Relaxed crystal structures

Ca3B2P4 (C2/c), relaxed in r2SCAN:
{"group": "C2/c", "cell": {"a": 12.327, "b": 9.189, "c": 5.914, "beta": 89.64}, "sites": [["Ca", "4e", 0, 0.1087, 0.25], ["Ca", "8f", 0.1268, 0.3766, 0.9752], ["B", "8f", 0.2029, 0.1083, 0.5743], ["P", "8f", 0.1392, 0.3122, 0.487], ["P", "8f", 0.1605, 0.0746, 0.903]]}

Mg3Ga2P4 (R-3m), relaxed in r2SCAN:
{"group": "R-3m", "cell": {"a": 4.028, "c": 39.317}, "sites": [["Mg", "3a", 0, 0, 0], ["Mg", "6c", 0, 0, 0.1399], ["Ga", "6c", 0, 0, 0.2664], ["P", "6c", 0, 0, 0.375], ["P", "6c", 0, 0, 0.2085]]}

Mg3Ga2P4 (P-42m), relaxed in r2SCAN:
{"group": "P-42m", "cell": {"a": 5.754, "c": 5.745}, "sites": [["Ga", "1a", 0, 0, 0], ["Ga", "1d", 0.5, 0.5, 0], ["Mg", "1b", 0.5, 0.5, 0.5], ["Mg", "2f", 0.5, 0, 0.5], ["P", "4n", 0.2529, 0.2529, 0.2348]]}

Ca3In2P4 (C2/c), relaxed in r2SCAN:
{"group": "C2/c", "cell": {"a": 12.865, "b": 10.022, "c": 6.997, "beta": 90.99}, "sites": [["Ca", "4e", 0, 0.0963, 0.25], ["Ca", "8f", 0.1222, 0.377, 1.0234], ["In", "8f", 0.1953, 0.1244, 0.5988], ["P", "8f", 0.1071, 0.3346, 0.4525], ["P", "8f", 0.1455, 0.0977, 0.9458]]}
